Relaxed crystal structures

LiWSbO6 (Pbcn), relaxed in r2SCAN:
{"group": "Pbcn", "cell": {"a": 4.577, "b": 17.271, "c": 5.041}, "sites": [["Sb", "4c", 0, 0.0473, 0.25], ["Li", "4c", 0, 0.3964, 0.25], ["W", "4c", 0, 0.7085, 0.25], ["O", "8d", 0.2644, 0.13, 0.3942], ["O", "8d", 0.2712, 0.4627, 0.4276], ["O", "8d", 0.2568, 0.7819, 0.4455]]}
